Relaxed structures from a DFT study of the reaction O-SiMe(OMe)2* + H2O → O-SiMe(OH)(OMe)* + MeOH (co-reactant's ligand exchange; following O-H* + SiMe(OMe)3 → O-SiMe(OMe)2* + MeOH; the grafted Si is bonded to one O of the surface) on amorphous SiO2 with 4.1 OH per nm²

They can include metastable forms and reference structures, such as a clean host or a free molecule. Learned potentials proposed many of the starting structures, and made any amorphous part.

A molecule (C4H12O3Si), relaxed in r2SCAN+rVV10:
20
C4H12O3Si
Si -0.039 0.173 -0.365
C 0.076 -0.519 -2.072
H -0.693 -1.274 -2.247
H -0.06 0.269 -2.814
H 1.048 -0.985 -2.245
C 2.434 1.058 0.232
O 1.069 1.325 -0.046
H 2.938 0.627 -0.639
H 2.536 0.371 1.075
H 2.919 2.002 0.478
C -1.928 1.543 0.94
O -1.514 0.85 -0.231
H -1.349 2.46 1.073
H -1.81 0.921 1.832
H -2.981 1.799 0.825
C -0.564 -2.169 0.837
O 0.206 -0.98 0.776
H -0.311 -2.692 1.759
H -0.342 -2.828 -0.008
H -1.637 -1.952 0.84

A slab (C3H20O62Si30), relaxed in r2SCAN+rVV10 with the first 34 atoms held:
115
Lattice="12.0481 0 0 -0.1842 12.0409 0 0 0 25" pbc="T T F"
H 6.495 8.504 6
H 1.397 2.37 6.221
H 5.891 4.253 6.189
H 11.44 11.547 6.235
O 0.269 11.591 6.618
O 0.771 2.226 6.933
O 8.161 3.645 7.092
H 10.633 4.226 7.212
Si 6.606 3.958 7.436
Si 6.571 8.685 7.449
Si 0.771 0.764 7.654
O 7.192 10.182 7.744
H 2.94 4.14 7.884
Si 9.444 3.98 8.027
O 5.941 2.668 8.148
O 7.549 7.546 8.092
O 5.076 8.57 8.086
O 2.237 0.405 8.21
O 6.488 5.182 8.481
O 9.145 0.083 8.704
O 11.695 0.874 8.784
O 9.067 5.368 8.81
O 3.884 10.753 8.875
O 9.703 2.679 8.951
Si 7.654 6.183 8.968
Si 7.948 10.878 9.001
Si 3.326 0.06 9.347
Si 10.2 1.178 9.301
Si 4.285 9.267 9.312
O 8.806 9.659 9.647
O 2.968 8.441 9.835
O 6.863 11.426 10.101
O 5.329 9.28 10.562
O 2.308 11.819 10.685
Si 3.018 4.294 9.329
O 3.006 5.889 9.466
O 4.469 1.166 9.661
Si 5.367 2.514 9.67
O 4.388 3.749 9.988
O 1.812 3.579 10.148
O 7.319 6.415 10.536
Si 2.846 7.021 10.575
O 6.529 2.617 10.811
O 10.353 1.095 10.901
Si 9.195 9.469 11.216
O 1.401 6.788 11.28
O 11.73 3.281 11.54
O 10.682 9.987 11.504
O 4.128 7.032 11.581
Si 1.297 3.309 11.66
O 8.998 7.956 11.71
Si 7.108 11.493 11.705
O 9.043 3.183 11.768
Si 10.453 2.367 11.907
Si 4.961 8.401 11.911
O 7.971 0.861 12.04
Si 7.613 2.435 12.009
Si 7.654 7.078 11.967
Si 2.005 0.276 12.14
O 8.176 10.359 12.103
O 1.941 1.912 12.222
O 0.331 11.777 12.372
O 6.406 7.996 12.488
O 1.7 4.57 12.633
Si 1.176 6.118 12.746
O 5.864 11.335 12.727
O 3.972 9.263 12.85
Si 11.424 10.566 12.816
O 7.94 6.051 13.173
O 2.755 11.625 13.276
O 10.729 1.831 13.396
O 11.723 6.119 13.367
O 0.231 9.313 13.374
O 7.14 2.763 13.52
O 1.969 7.168 13.715
O 10.362 11.223 13.874
Si 3.371 10.276 13.958
Si 1.173 8.443 14.375
Si 5.955 11.29 14.379
Si 10.318 0.697 14.469
H 8.014 10.409 14.489
Si 8.251 6.475 14.728
O 9.717 7.199 14.74
O 8.775 0.971 14.839
H 1.903 2.43 14.816
Si 7.4 1.868 14.879
Si 11.198 6.581 14.862
O 2.289 9.49 14.886
O 7.133 10.271 14.857
O 4.569 10.697 14.939
O 6.246 0.739 14.955
H 7.043 8.357 15.134
H 2.123 4.103 15.356
O 7.12 7.417 15.36
O 0.161 7.742 15.432
O 8.368 5.129 15.636
C 1.845 3.101 15.676
O 11.271 0.837 15.752
H 11.714 4.565 15.945
H 9.289 4.983 15.929
O 11.082 5.321 15.865
H 7.555 3.73 16.052
O 7.313 2.788 16.178
O 0.506 3.151 16.191
H 2.442 0.206 16.474
H 2.536 2.768 16.452
H 0.845 11.197 16.733
Si 11.864 1.826 16.912
C 1.509 11.926 17.203
H 9.735 2.91 17.461
O 0.958 0.997 17.704
C 10.545 2.439 18.024
H 2.019 11.455 18.041
H 10.107 1.61 18.581
H 10.935 3.164 18.739

A slab (C3H20O62Si30), relaxed in r2SCAN+rVV10 with the first 34 atoms held:
115
Lattice="12.0481 0 0 -0.1842 12.0409 0 0 0 25" pbc="T T F"
H 6.495 8.504 6
H 1.397 2.37 6.221
H 5.891 4.253 6.189
H 11.44 11.547 6.236
O 0.269 11.591 6.618
O 0.771 2.226 6.933
O 8.161 3.645 7.092
H 10.633 4.226 7.212
Si 6.606 3.958 7.436
Si 6.571 8.685 7.449
Si 0.771 0.764 7.654
O 7.192 10.182 7.744
H 2.94 4.14 7.884
Si 9.444 3.98 8.027
O 5.941 2.668 8.148
O 7.549 7.546 8.092
O 5.076 8.57 8.086
O 2.237 0.405 8.21
O 6.488 5.182 8.481
O 9.145 0.083 8.704
O 11.695 0.874 8.784
O 9.067 5.368 8.81
O 3.884 10.753 8.875
O 9.703 2.679 8.951
Si 7.654 6.183 8.968
Si 7.948 10.878 9.001
Si 3.326 0.06 9.347
Si 10.2 1.178 9.301
Si 4.285 9.267 9.312
O 8.806 9.659 9.647
O 2.968 8.441 9.835
O 6.863 11.426 10.101
O 5.329 9.28 10.562
O 2.308 11.819 10.685
Si 3.018 4.291 9.328
O 3.012 5.888 9.454
O 4.469 1.166 9.66
Si 5.366 2.515 9.669
O 4.389 3.75 9.987
O 1.816 3.577 10.152
O 7.321 6.416 10.536
Si 2.851 7.017 10.565
O 6.523 2.618 10.813
O 10.35 1.097 10.9
Si 9.191 9.474 11.22
O 1.403 6.782 11.261
O 11.73 3.282 11.534
O 10.671 10.003 11.526
O 4.133 7.025 11.572
Si 1.297 3.304 11.665
O 8.999 7.959 11.711
Si 7.104 11.494 11.707
O 9.034 3.191 11.751
Si 10.444 2.378 11.896
Si 4.962 8.396 11.908
O 7.966 0.864 12.04
Si 7.61 2.437 12.008
Si 7.656 7.079 11.966
Si 2.006 0.274 12.141
O 8.169 10.36 12.105
O 1.942 1.909 12.229
O 0.332 11.776 12.382
O 6.406 7.993 12.488
O 1.7 4.569 12.632
Si 1.173 6.115 12.726
O 5.858 11.333 12.727
Si 11.417 10.577 12.838
O 3.97 9.25 12.85
O 7.941 6.048 13.171
O 11.709 6.126 13.321
O 2.757 11.61 13.27
O 10.702 1.852 13.387
O 0.206 9.313 13.4
O 7.145 2.767 13.523
O 1.96 7.166 13.698
O 10.38 11.252 13.913
Si 3.365 10.261 13.959
Si 1.161 8.43 14.376
Si 5.946 11.29 14.38
Si 10.313 0.735 14.48
H 8.021 10.462 14.575
Si 8.245 6.464 14.73
O 9.715 7.181 14.747
O 8.76 0.961 14.841
Si 11.192 6.551 14.826
O 6.23 0.743 14.949
Si 7.391 1.866 14.881
O 2.281 9.475 14.884
O 7.122 10.276 14.869
O 4.564 10.687 14.937
H 7.039 8.346 15.131
H 2.686 3.31 15.174
O 7.118 7.408 15.364
O 0.159 7.695 15.424
H 2.391 0.622 15.602
H 1.859 4.82 15.599
O 8.356 5.118 15.639
O 0.685 3.13 15.719
H 11.679 4.451 15.695
O 11.236 0.969 15.769
O 11.093 5.243 15.778
C 1.969 3.766 15.856
H 9.282 4.938 15.892
H 7.553 3.72 16.067
O 7.303 2.78 16.185
Si 0.411 1.708 16.548
C 1.93 0.679 16.59
H 2.338 3.7 16.882
H 1.511 11.704 16.912
H 2.673 1.082 17.28
H 9.928 2.274 17.842
O 11.992 2.03 18.064
H 10.852 3.768 18.157
C 10.775 2.702 18.387
H 10.602 2.584 19.455

A slab (C3H20O62Si30), relaxed in r2SCAN+rVV10 with the first 34 atoms held:
115
Lattice="12.0481 0 0 -0.1842 12.0409 0 0 0 25" pbc="T T F"
H 6.495 8.504 6
H 1.397 2.37 6.221
H 5.891 4.253 6.189
H 11.44 11.547 6.236
O 0.269 11.591 6.618
O 0.771 2.226 6.933
O 8.161 3.645 7.092
H 10.633 4.226 7.212
Si 6.606 3.958 7.436
Si 6.571 8.685 7.449
Si 0.771 0.764 7.654
O 7.192 10.182 7.744
H 2.94 4.14 7.884
Si 9.444 3.98 8.027
O 5.941 2.668 8.148
O 7.549 7.546 8.092
O 5.076 8.57 8.086
O 2.237 0.405 8.21
O 6.488 5.182 8.481
O 9.145 0.083 8.704
O 11.695 0.874 8.784
O 9.067 5.368 8.81
O 3.884 10.753 8.875
O 9.703 2.679 8.951
Si 7.654 6.183 8.968
Si 7.948 10.878 9.001
Si 3.326 0.06 9.347
Si 10.2 1.178 9.301
Si 4.285 9.267 9.312
O 8.806 9.659 9.647
O 2.968 8.441 9.835
O 6.863 11.426 10.101
O 5.329 9.28 10.562
O 2.308 11.819 10.685
Si 3.02 4.295 9.329
O 3.012 5.891 9.462
O 4.469 1.165 9.661
Si 5.367 2.513 9.669
O 4.389 3.748 9.988
O 1.813 3.586 10.151
O 7.32 6.417 10.536
Si 2.848 7.021 10.573
O 6.531 2.613 10.807
O 10.352 1.096 10.901
Si 9.194 9.468 11.216
O 1.402 6.786 11.275
O 11.73 3.283 11.54
O 10.679 9.994 11.503
O 4.13 7.031 11.58
Si 1.297 3.313 11.663
O 8.999 7.955 11.711
Si 7.108 11.491 11.705
O 9.042 3.183 11.764
Si 10.453 2.369 11.907
Si 4.962 8.401 11.912
O 7.971 0.859 12.046
Si 7.613 2.433 12.006
Si 7.656 7.076 11.968
Si 2.005 0.279 12.139
O 8.174 10.356 12.103
O 1.943 1.915 12.221
O 0.329 11.785 12.374
O 6.407 7.992 12.491
O 1.697 4.574 12.639
Si 1.174 6.124 12.745
O 5.862 11.327 12.724
O 3.972 9.263 12.85
Si 11.418 10.576 12.816
O 7.944 6.042 13.169
O 2.757 11.628 13.273
O 10.726 1.837 13.397
O 11.719 6.13 13.359
O 0.224 9.323 13.374
O 7.135 2.766 13.514
O 1.965 7.179 13.71
O 10.35 11.235 13.87
Si 3.369 10.279 13.957
Si 1.167 8.453 14.373
Si 5.957 11.281 14.375
Si 10.315 0.707 14.473
H 8.013 10.392 14.485
Si 8.26 6.442 14.73
O 9.713 7.19 14.743
O 6.248 0.732 14.947
O 8.776 0.998 14.858
Si 7.387 1.875 14.875
H 1.981 2.302 14.858
Si 11.2 6.585 14.859
O 2.284 9.499 14.883
O 7.132 10.263 14.856
O 4.57 10.694 14.937
H 7.029 8.299 15.143
H 2.211 4.006 15.281
O 7.12 7.364 15.379
O 0.155 7.752 15.428
O 8.395 5.085 15.618
C 1.91 3.034 15.666
O 11.282 0.831 15.753
H 11.737 4.581 15.943
H 9.31 4.936 15.93
O 11.1 5.327 15.861
O 0.562 3.141 16.14
H 7.558 3.72 16.064
O 7.247 2.795 16.17
H 2.583 2.75 16.477
Si 11.831 1.886 16.875
H 1.695 0.45 17.44
O 10.601 2.647 17.604
H 8.711 1.839 17.832
C 0.901 0.95 17.998
C 9.626 1.977 18.406
H 0.35 0.173 18.531
H 1.361 1.606 18.738
H 9.988 1.005 18.755
H 9.414 2.602 19.273

A slab (C3H20O62Si30), relaxed in r2SCAN+rVV10 with the first 34 atoms held:
115
Lattice="12.0481 0 0 -0.1842 12.0409 0 0 0 25" pbc="T T F"
H 6.495 8.504 6
H 1.397 2.37 6.221
H 5.891 4.253 6.189
H 11.44 11.547 6.236
O 0.269 11.59 6.618
O 0.771 2.226 6.933
O 8.161 3.645 7.092
H 10.634 4.226 7.212
Si 6.606 3.958 7.436
Si 6.571 8.685 7.449
Si 0.771 0.764 7.654
O 7.192 10.182 7.744
H 2.94 4.14 7.884
Si 9.444 3.98 8.027
O 5.941 2.668 8.148
O 7.549 7.546 8.092
O 5.076 8.57 8.086
O 2.237 0.405 8.21
O 6.488 5.182 8.481
O 9.145 0.083 8.704
O 11.695 0.874 8.784
O 9.067 5.368 8.81
O 3.884 10.753 8.875
O 9.703 2.679 8.951
Si 7.654 6.183 8.968
Si 7.948 10.878 9
Si 3.326 0.06 9.346
Si 10.2 1.178 9.301
Si 4.285 9.267 9.312
O 8.806 9.659 9.647
O 2.968 8.441 9.835
O 6.863 11.426 10.101
O 5.329 9.28 10.562
O 2.308 11.819 10.685
Si 3.019 4.296 9.329
O 3.036 5.894 9.442
O 4.472 1.162 9.66
Si 5.367 2.512 9.669
O 4.383 3.741 9.991
O 1.806 3.615 10.166
O 7.331 6.42 10.54
Si 2.864 7.015 10.559
O 6.528 2.617 10.81
O 10.341 1.089 10.903
O 1.416 6.775 11.249
Si 9.201 9.471 11.212
O 11.722 3.262 11.547
O 10.687 10 11.481
O 4.142 7.021 11.571
Si 1.287 3.315 11.673
O 9.006 7.96 11.725
Si 7.106 11.482 11.703
O 9.036 3.173 11.778
Si 10.444 2.352 11.923
Si 4.962 8.397 11.908
Si 7.604 2.43 12.015
Si 7.661 7.081 11.973
Si 2.008 0.287 12.14
O 7.951 0.854 12.054
O 8.182 10.357 12.099
O 1.955 1.924 12.222
O 0.326 11.806 12.369
O 6.407 7.995 12.491
O 1.654 4.578 12.661
Si 1.155 6.137 12.717
O 5.858 11.292 12.713
O 3.953 9.249 12.835
Si 11.418 10.589 12.796
O 7.944 6.052 13.182
O 11.673 6.219 13.265
O 0.243 9.34 13.336
O 2.761 11.624 13.269
O 10.712 1.826 13.416
O 7.122 2.759 13.524
O 1.943 7.175 13.703
O 10.334 11.216 13.849
Si 3.367 10.27 13.947
Si 1.162 8.469 14.348
Si 5.956 11.251 14.362
Si 10.309 0.678 14.488
H 8.035 10.426 14.506
O 8.755 0.965 14.841
Si 8.219 6.432 14.752
Si 11.229 6.591 14.801
O 9.71 7.088 14.84
O 7.15 10.254 14.849
O 6.224 0.704 14.923
Si 7.371 1.837 14.867
O 2.283 9.495 14.879
O 4.579 10.65 14.928
H 7.076 8.368 15.119
H 1.681 3.436 15.253
O 7.129 7.432 15.369
O 0.127 7.788 15.397
O 8.203 5.065 15.62
O 11.455 5.265 15.681
O 11.259 0.719 15.779
H 7.381 3.691 16.011
H 1.851 1.867 16.071
H 11.522 1.578 16.164
O 7.217 2.74 16.179
C 1.614 2.919 16.213
H 8.912 4.859 16.261
O 0.277 2.996 16.734
H 2.324 3.355 16.918
Si 11.579 4.42 17.052
O 10.027 4.052 17.409
H 1.426 5.601 18.063
H 8.598 2.835 18.216
C 9.614 3.147 18.443
C 0.402 5.369 18.363
H 10.261 2.267 18.46
H 11.942 6.316 18.552
H 0.445 4.81 19.3
H 9.647 3.648 19.412

A slab (C3H20O62Si30), relaxed in r2SCAN+rVV10 with the first 34 atoms held:
115
Lattice="12.0481 0 0 -0.1842 12.0409 0 0 0 27.5" pbc="T T F"
H 6.495 8.504 6
H 1.397 2.37 6.221
H 5.891 4.253 6.189
H 11.44 11.547 6.235
O 0.269 11.591 6.618
O 0.771 2.226 6.933
O 8.161 3.645 7.092
H 10.633 4.226 7.212
Si 6.606 3.958 7.436
Si 6.571 8.685 7.449
Si 0.771 0.764 7.654
O 7.192 10.182 7.743
H 2.94 4.14 7.884
Si 9.444 3.98 8.027
O 5.941 2.668 8.148
O 7.549 7.546 8.092
O 5.076 8.57 8.086
O 2.237 0.405 8.21
O 6.488 5.182 8.481
O 9.145 0.083 8.704
O 11.695 0.874 8.784
O 9.067 5.368 8.81
O 3.884 10.753 8.875
O 9.703 2.679 8.951
Si 7.654 6.183 8.968
Si 7.948 10.878 9
Si 3.326 0.06 9.347
Si 10.2 1.178 9.301
Si 4.285 9.267 9.312
O 8.806 9.659 9.647
O 2.968 8.441 9.835
O 6.863 11.426 10.101
O 5.329 9.28 10.562
O 2.308 11.819 10.685
Si 3.018 4.294 9.329
O 3.006 5.889 9.465
O 4.469 1.166 9.661
Si 5.367 2.514 9.67
O 4.388 3.749 9.988
O 1.812 3.579 10.149
O 7.319 6.415 10.536
Si 2.847 7.021 10.575
O 6.529 2.618 10.811
O 10.354 1.095 10.901
Si 9.195 9.469 11.215
O 1.402 6.788 11.281
O 11.73 3.282 11.542
O 10.683 9.985 11.503
O 4.13 7.032 11.58
Si 1.297 3.309 11.662
O 8.999 7.955 11.709
Si 7.11 11.492 11.706
O 9.043 3.184 11.765
Si 10.452 2.368 11.906
Si 4.962 8.401 11.911
O 7.973 0.862 12.037
Si 7.614 2.435 12.008
Si 7.655 7.078 11.966
Si 2.005 0.276 12.14
O 8.177 10.359 12.102
O 1.941 1.912 12.223
O 0.331 11.776 12.371
O 6.407 7.996 12.488
O 1.701 4.57 12.635
Si 1.178 6.118 12.747
O 5.866 11.336 12.729
O 3.973 9.264 12.85
Si 11.426 10.564 12.814
O 7.941 6.051 13.173
O 2.756 11.625 13.276
O 10.725 1.831 13.395
O 11.723 6.121 13.365
O 0.234 9.311 13.372
O 7.144 2.762 13.52
O 1.972 7.167 13.715
O 10.364 11.221 13.874
Si 3.371 10.277 13.958
Si 1.174 8.442 14.375
Si 5.955 11.293 14.382
Si 10.32 0.695 14.468
H 8.021 10.432 14.533
Si 8.252 6.474 14.728
O 9.717 7.2 14.739
O 8.774 0.961 14.836
H 1.979 2.466 14.844
Si 7.404 1.867 14.879
Si 11.199 6.582 14.86
O 2.289 9.491 14.886
O 7.129 10.273 14.864
O 4.569 10.699 14.938
O 6.245 0.743 14.957
H 7.041 8.351 15.133
H 2.139 4.143 15.395
O 7.121 7.413 15.363
O 0.161 7.743 15.431
O 8.374 5.127 15.635
O 11.274 0.838 15.748
C 1.873 3.133 15.702
H 11.717 4.564 15.935
H 9.297 4.983 15.923
O 11.084 5.32 15.861
H 7.57 3.73 16.05
O 7.327 2.788 16.177
O 0.515 3.153 16.167
H 2.474 0.211 16.483
H 2.541 2.815 16.503
H 0.864 11.211 16.714
Si 11.876 1.832 16.899
C 1.525 11.933 17.198
H 9.762 2.941 17.458
O 0.975 1.008 17.69
C 10.561 2.446 18.015
H 2.017 11.455 18.043
H 10.105 1.612 18.552
H 10.957 3.15 18.747

A slab (C3H22O63Si30), relaxed in r2SCAN+rVV10 with the first 34 atoms held:
118
Lattice="12.0481 0 0 -0.1842 12.0409 0 0 0 27.5" pbc="T T F"
H 6.495 8.504 6
H 1.397 2.37 6.221
H 5.891 4.253 6.189
H 11.44 11.547 6.235
O 0.269 11.591 6.618
O 0.771 2.226 6.933
O 8.161 3.645 7.092
H 10.633 4.226 7.212
Si 6.606 3.958 7.436
Si 6.571 8.685 7.449
Si 0.771 0.764 7.654
O 7.192 10.182 7.743
H 2.94 4.14 7.884
Si 9.444 3.98 8.027
O 5.941 2.668 8.148
O 7.549 7.546 8.092
O 5.076 8.57 8.086
O 2.237 0.405 8.21
O 6.488 5.182 8.481
O 9.145 0.083 8.704
O 11.695 0.874 8.784
O 9.067 5.368 8.81
O 3.884 10.753 8.875
O 9.703 2.679 8.951
Si 7.654 6.183 8.968
Si 7.948 10.878 9
Si 3.326 0.06 9.347
Si 10.2 1.178 9.301
Si 4.285 9.267 9.312
O 8.806 9.659 9.647
O 2.968 8.441 9.835
O 6.863 11.426 10.101
O 5.329 9.28 10.562
O 2.308 11.819 10.685
Si 3.021 4.296 9.328
O 3.014 5.89 9.471
O 4.469 1.165 9.661
Si 5.369 2.512 9.671
O 4.388 3.746 9.989
O 1.807 3.588 10.141
O 7.314 6.415 10.536
Si 2.847 7.024 10.577
O 6.524 2.614 10.82
O 10.349 1.097 10.9
Si 9.193 9.465 11.212
O 1.398 6.794 11.278
O 11.717 3.296 11.522
O 10.685 9.976 11.492
Si 1.284 3.317 11.65
O 4.121 7.041 11.592
O 9.001 7.948 11.705
Si 7.108 11.477 11.717
O 9.033 3.179 11.779
Si 10.448 2.372 11.9
Si 4.957 8.412 11.917
O 7.969 0.851 12.043
Si 7.606 2.42 12.019
Si 7.651 7.083 11.963
Si 1.991 0.288 12.126
O 8.184 10.352 12.096
O 1.926 1.922 12.213
O 0.315 11.786 12.325
O 6.4 7.992 12.493
O 1.686 4.572 12.631
Si 1.168 6.12 12.74
Si 11.438 10.566 12.786
O 5.876 11.311 12.755
O 3.969 9.276 12.857
O 7.943 6.056 13.173
O 2.716 11.632 13.271
O 10.754 1.833 13.382
O 11.71 6.129 13.356
O 0.24 9.314 13.355
O 7.138 2.74 13.535
O 1.961 7.161 13.718
O 10.413 11.223 13.884
Si 3.352 10.297 13.955
Si 1.172 8.445 14.367
Si 5.96 11.256 14.414
Si 10.353 0.707 14.464
Si 8.245 6.47 14.727
H 1.939 2.485 14.834
O 9.715 7.202 14.768
O 8.821 0.986 14.854
Si 7.427 1.849 14.894
Si 11.2 6.577 14.857
O 2.28 9.492 14.883
O 7.044 10.164 14.867
O 4.518 10.758 14.94
O 6.305 0.698 14.999
H 6.966 8.326 15.047
H 2.127 4.157 15.392
O 7.138 7.426 15.378
O 0.145 7.757 15.422
H 9.934 10.101 15.444
H 7.879 10.279 15.39
O 8.37 5.13 15.641
O 11.328 0.842 15.731
C 1.862 3.146 15.7
H 11.723 4.559 15.947
H 9.293 4.977 15.922
O 11.092 5.318 15.858
H 7.563 3.721 16.058
O 7.335 2.778 16.189
O 0.518 3.172 16.203
O 9.305 9.946 16.164
H 9.293 8.986 16.263
H 2.55 2.817 16.48
H 2.541 0.208 16.577
H 0.896 11.238 16.698
Si 11.889 1.829 16.908
C 1.543 11.934 17.237
H 9.752 2.906 17.442
O 0.991 1.018 17.706
C 10.546 2.411 18.007
H 1.97 11.428 18.101
H 10.09 1.563 18.52
H 10.921 3.107 18.758

A slab (C3H22O63Si30), relaxed in r2SCAN+rVV10 with the first 34 atoms held:
118
Lattice="12.0481 0 0 -0.1842 12.0409 0 0 0 27.5" pbc="T T F"
H 6.495 8.504 6
H 1.397 2.37 6.221
H 5.891 4.253 6.189
H 11.44 11.547 6.235
O 0.269 11.591 6.618
O 0.771 2.226 6.933
O 8.161 3.645 7.092
H 10.633 4.226 7.212
Si 6.606 3.958 7.436
Si 6.571 8.685 7.449
Si 0.771 0.764 7.654
O 7.192 10.182 7.743
H 2.94 4.14 7.884
Si 9.444 3.98 8.027
O 5.941 2.668 8.148
O 7.549 7.546 8.092
O 5.076 8.57 8.086
O 2.237 0.405 8.21
O 6.488 5.182 8.481
O 9.145 0.083 8.704
O 11.695 0.874 8.784
O 9.067 5.368 8.81
O 3.884 10.753 8.875
O 9.703 2.679 8.951
Si 7.654 6.183 8.968
Si 7.948 10.878 9
Si 3.326 0.06 9.347
Si 10.2 1.178 9.301
Si 4.285 9.267 9.312
O 8.806 9.659 9.647
O 2.968 8.441 9.835
O 6.863 11.426 10.101
O 5.329 9.28 10.562
O 2.308 11.819 10.685
Si 3.022 4.294 9.327
O 3.021 5.89 9.459
O 4.468 1.165 9.659
Si 5.368 2.512 9.671
O 4.389 3.747 9.988
O 1.812 3.587 10.146
O 7.316 6.416 10.536
Si 2.852 7.02 10.567
O 6.519 2.61 10.823
O 10.344 1.099 10.9
Si 9.188 9.469 11.216
O 1.398 6.787 11.256
O 11.715 3.298 11.509
O 10.672 9.995 11.514
O 4.124 7.034 11.584
Si 1.282 3.314 11.652
O 9.001 7.951 11.707
Si 7.1 11.476 11.718
O 9.023 3.183 11.769
Si 10.441 2.383 11.889
Si 4.957 8.406 11.914
Si 7.6 2.42 12.023
Si 7.653 7.082 11.963
Si 1.992 0.286 12.128
O 7.962 0.85 12.05
O 8.174 10.35 12.098
O 1.925 1.919 12.218
O 0.316 11.785 12.334
O 6.4 7.987 12.493
O 1.681 4.573 12.629
Si 1.16 6.12 12.717
Si 11.426 10.581 12.81
O 5.865 11.304 12.751
O 3.965 9.262 12.857
O 7.946 6.05 13.169
O 11.693 6.139 13.309
O 2.718 11.618 13.266
O 10.738 1.858 13.373
O 0.205 9.316 13.386
O 7.135 2.74 13.541
O 1.947 7.162 13.698
O 10.427 11.26 13.921
Si 3.345 10.281 13.955
Si 1.155 8.433 14.368
Si 5.953 11.242 14.411
Si 10.354 0.754 14.477
Si 8.237 6.447 14.729
Si 11.194 6.544 14.822
O 9.709 7.175 14.781
O 8.816 0.998 14.864
Si 7.414 1.845 14.9
O 2.267 9.479 14.88
O 7.034 10.146 14.859
O 4.511 10.744 14.939
O 6.3 0.685 14.992
H 6.952 8.298 15.048
H 2.725 3.336 15.187
O 7.128 7.399 15.38
O 0.141 7.708 15.416
H 9.923 10.138 15.448
H 7.871 10.252 15.384
H 2.465 0.665 15.634
H 1.887 4.846 15.593
O 8.357 5.103 15.636
O 11.306 0.969 15.748
O 0.72 3.152 15.724
H 11.706 4.448 15.694
O 11.107 5.234 15.768
C 2 3.795 15.861
H 9.283 4.915 15.88
H 7.538 3.702 16.084
O 9.29 9.927 16.149
O 7.295 2.763 16.201
H 9.319 8.965 16.213
Si 0.454 1.724 16.55
C 1.988 0.72 16.615
H 2.364 3.741 16.89
H 1.58 11.743 16.938
H 2.716 1.136 17.314
H 9.935 2.188 17.803
O 12.003 2.04 18.056
H 10.782 3.722 18.142
C 10.752 2.651 18.364
H 10.568 2.518 19.428

A slab (C3H22O63Si30), relaxed in r2SCAN+rVV10 with the first 34 atoms held:
118
Lattice="12.0481 0 0 -0.1842 12.0409 0 0 0 27.5" pbc="T T F"
H 6.495 8.504 6
H 1.397 2.37 6.221
H 5.891 4.253 6.189
H 11.44 11.547 6.235
O 0.269 11.591 6.618
O 0.771 2.226 6.933
O 8.161 3.645 7.092
H 10.633 4.226 7.212
Si 6.606 3.958 7.436
Si 6.571 8.685 7.449
Si 0.771 0.764 7.654
O 7.192 10.182 7.743
H 2.94 4.14 7.884
Si 9.444 3.98 8.027
O 5.941 2.668 8.148
O 7.549 7.546 8.092
O 5.076 8.57 8.086
O 2.237 0.405 8.21
O 6.488 5.182 8.481
O 9.145 0.083 8.704
O 11.695 0.874 8.784
O 9.067 5.368 8.81
O 3.884 10.753 8.875
O 9.703 2.679 8.951
Si 7.654 6.183 8.968
Si 7.948 10.878 9
Si 3.326 0.06 9.347
Si 10.2 1.178 9.301
Si 4.285 9.267 9.312
O 8.806 9.659 9.647
O 2.968 8.441 9.835
O 6.863 11.426 10.101
O 5.329 9.28 10.562
O 2.308 11.819 10.685
Si 3.018 4.294 9.33
O 3.004 5.889 9.47
O 4.47 1.165 9.661
Si 5.366 2.514 9.668
O 4.389 3.75 9.987
O 1.813 3.577 10.146
O 7.316 6.416 10.535
Si 2.843 7.023 10.578
O 6.531 2.614 10.807
O 10.352 1.096 10.901
Si 9.196 9.467 11.215
O 1.398 6.793 11.284
O 11.731 3.284 11.536
O 10.681 9.989 11.508
O 4.127 7.034 11.583
Si 1.298 3.312 11.66
O 8.998 7.954 11.709
Si 7.111 11.492 11.703
O 9.044 3.183 11.766
Si 10.456 2.369 11.907
Si 4.962 8.402 11.913
O 7.972 0.859 12.046
Si 7.615 2.434 12.003
Si 7.654 7.076 11.965
Si 2.004 0.278 12.14
O 8.175 10.355 12.103
O 1.941 1.913 12.22
O 0.33 11.778 12.373
O 6.408 7.995 12.489
O 1.701 4.574 12.629
O 5.865 11.332 12.723
Si 1.174 6.12 12.751
Si 11.419 10.572 12.821
O 3.982 9.267 12.859
O 7.938 6.041 13.165
O 2.756 11.625 13.274
O 10.733 1.837 13.395
O 11.721 6.116 13.373
O 0.223 9.32 13.385
O 7.135 2.763 13.514
O 1.964 7.175 13.717
O 10.352 11.235 13.871
Si 3.367 10.278 13.962
Si 1.165 8.447 14.383
Si 5.961 11.273 14.37
Si 10.329 0.709 14.477
H 8.008 10.363 14.452
Si 8.251 6.449 14.724
O 9.708 7.19 14.737
H 1.874 2.604 14.801
O 7.134 10.254 14.848
O 8.787 1.007 14.855
Si 7.401 1.873 14.87
Si 11.193 6.577 14.868
O 2.286 9.494 14.888
O 4.567 10.711 14.941
O 6.262 0.724 14.954
H 7.026 8.309 15.15
O 7.111 7.37 15.37
O 0.152 7.742 15.435
H 2.062 4.224 15.498
O 8.385 5.089 15.613
C 1.799 3.19 15.721
O 11.286 0.838 15.754
H 9.309 4.966 15.913
O 11.068 5.322 15.873
H 7.544 3.73 16.049
H 11.687 4.549 15.97
H 2.039 0.203 16.193
O 7.248 2.799 16.167
O 0.446 3.176 16.212
H 4.759 1.174 16.485
H 2.489 2.797 16.468
Si 11.836 1.837 16.934
O 4.532 1.844 17.138
C 1.777 0.018 17.24
H 5.331 2.383 17.161
H 1.102 11.086 17.312
H 9.686 2.905 17.447
H 2.691 0.019 17.83
O 0.921 1.035 17.755
C 10.477 2.416 18.019
H 10.023 1.571 18.54
H 10.845 3.121 18.767
